Relaxed structures from a DFT study of gaseous tBuCOOH; name: pivalic acid

They can include metastable forms and fragments. An ion may have rearranged or come apart. Learned potentials proposed many of the starting structures.

The neutral form of the molecule with SMILES CC(C)(C)C(O)=O (5 C, 10 H and 2 O atoms, singlet), relaxed in ωB97X-D3(BJ):
17
pbc="F F F"
C -0.305 1.556 -0.446
C -0.082 0.099 -0.03
C -0.664 -0.853 -1.092
C -0.74 -0.173 1.335
C 1.418 -0.156 0.091
O 1.699 -1.436 0.443
O 2.293 0.654 -0.092
H 0.119 2.249 0.296
H 0.173 1.77 -1.413
H -1.384 1.755 -0.536
H -0.527 -1.906 -0.804
H -0.185 -0.695 -2.071
H -1.742 -0.661 -1.206
H -0.602 -1.219 1.645
H -1.82 0.03 1.269
H -0.318 0.48 2.115
H 2.667 -1.496 0.495

The cation of the molecule with SMILES CC(C)(C)C(O)=O (5 C, 10 H and 2 O atoms, charge +1, doublet), relaxed in ωB97X-D3(BJ):
17
pbc="F F F"
C -0.404 1.569 -0.472
C -0.172 0.128 -0.05
C -0.518 -0.88 -1.147
C -0.738 -0.189 1.334
C 1.445 -0.179 0.176
O 1.72 -1.391 0.543
O 2.16 0.759 -0.03
H -0.068 2.282 0.293
H 0.083 1.803 -1.428
H -1.489 1.701 -0.603
H -0.369 -1.922 -0.834
H 0.022 -0.682 -2.085
H -1.592 -0.725 -1.354
H -0.587 -1.236 1.63
H -1.824 0.001 1.253
H -0.352 0.487 2.112
H 2.682 -1.527 0.661

The neutral form of the molecule with SMILES CC(C)(C)C([O])=O (5 C, 9 H and 2 O atoms, doublet), relaxed in ωB97X-D3(BJ):
16
pbc="F F F"
C 0.432 -0.743 1.234
C 0.014 -0.015 -0.059
C 0.595 1.404 -0.085
C -1.515 0.004 -0.19
C 0.597 -0.811 -1.206
O 0.034 -1.782 -1.772
O 1.737 -0.634 -1.705
H 0.041 -1.772 1.255
H 0.029 -0.202 2.105
H 1.528 -0.784 1.33
H 1.694 1.387 -0.023
H 0.211 1.976 0.774
H 0.313 1.935 -1.007
H -1.952 0.539 0.667
H -1.831 0.515 -1.113
H -1.927 -1.016 -0.205

The anion of the molecule with SMILES CC(C)(C)C([O])=O (5 C, 9 H and 2 O atoms, charge -1, singlet), relaxed in ωB97X-D3(BJ):
16
pbc="F F F"
C 0.37 -0.86 1.171
C 0.059 -0.006 -0.067
C 0.274 1.475 0.26
C -1.4 -0.237 -0.485
C 0.998 -0.486 -1.245
O 1.784 0.365 -1.726
O 0.854 -1.69 -1.574
H 0.24 -1.927 0.932
H -0.293 -0.595 2.017
H 1.415 -0.711 1.495
H 1.32 1.662 0.548
H -0.389 1.795 1.087
H 0.071 2.102 -0.622
H -2.098 0.038 0.329
H -1.653 0.37 -1.371
H -1.551 -1.296 -0.748

The neutral form of the molecule with SMILES [CH2]C(C)(C)C(=O)O (5 C, 9 H and 2 O atoms, doublet), relaxed in ωB97X-D3(BJ):
16
pbc="F F F"
C -0.417 1.55 0.101
C -0.16 0.068 0.077
C -0.769 -0.609 1.31
C -0.713 -0.558 -1.218
C 1.365 -0.122 0.114
O 1.994 -0.611 1.019
O 1.969 0.349 -1.005
H -0.324 2.139 -0.816
H -0.522 2.072 1.056
H -1.86 -0.47 1.306
H -0.36 -0.181 2.237
H -0.549 -1.687 1.314
H -1.808 -0.456 -1.235
H -0.302 -0.062 -2.109
H -0.465 -1.63 -1.271
H 2.921 0.208 -0.88

The cation of the molecule with SMILES [CH2]C(C)(C)C(=O)O (5 C, 9 H and 2 O atoms, charge +1, singlet), relaxed in ωB97X-D3(BJ):
16
pbc="F F F"
C -0.072 0.955 -0.361
C -0.619 -0.339 0.103
C -1.131 -1.294 -0.877
C -0.573 -0.663 1.51
C 1.47 0.997 -0.169
O 2.072 0.342 0.636
O 1.985 1.882 -1.011
H -0.305 1.159 -1.414
H -0.457 1.779 0.266
H -2.186 -0.965 -1.02
H -0.648 -1.207 -1.861
H -1.168 -2.327 -0.504
H 0.525 -0.912 1.576
H -1.156 -1.543 1.807
H -0.686 0.2 2.182
H 2.948 1.939 -0.863

The neutral form of the molecule with SMILES C[C](C)C(=O)O (4 C, 7 H and 2 O atoms, doublet), relaxed in ωB97X-D3(BJ):
13
pbc="F F F"
C -1.381 -0.287 0.781
C -0.119 0.013 0.044
C -0.016 1.284 -0.733
C 0.972 -0.95 0.115
O 0.938 -1.996 0.741
O 2.079 -0.589 -0.595
H -1.614 0.525 1.494
H -1.31 -1.236 1.327
H -2.233 -0.339 0.08
H -0.139 2.153 -0.061
H 0.941 1.379 -1.259
H -0.836 1.348 -1.472
H 2.718 -1.306 -0.461

The cation of the molecule with SMILES C[C](C)C(=O)O (4 C, 7 H and 2 O atoms, charge +1, singlet), relaxed in ωB97X-D3(BJ):
13
pbc="F F F"
C -1.472 0.104 0.675
C -0.286 0.239 0.052
C 0.165 1.486 -0.666
C 0.626 -0.904 0.032
O 0.497 -2.006 0.695
O 1.669 -0.818 -0.714
H -2.182 0.936 0.698
H -0.277 -2.026 1.284
H -1.814 -0.813 1.168
H -0.593 2.271 -0.56
H 1.116 1.858 -0.256
H 0.316 1.288 -1.738
H 2.235 -1.616 -0.669

The anion of the molecule with SMILES C[C](C)C(=O)O (4 C, 7 H and 2 O atoms, charge -1, singlet), relaxed in ωB97X-D3(BJ):
13
pbc="F F F"
C -1.379 -0.276 0.782
C -0.096 -0.003 0.046
C -0.022 1.283 -0.733
C 0.934 -0.92 0.111
O 1.008 -2.028 0.72
O 2.114 -0.58 -0.619
H -1.618 0.508 1.536
H -1.316 -1.239 1.312
H -2.262 -0.321 0.105
H -0.167 2.179 -0.088
H 0.951 1.396 -1.234
H -0.809 1.351 -1.519
H 2.663 -1.35 -0.419
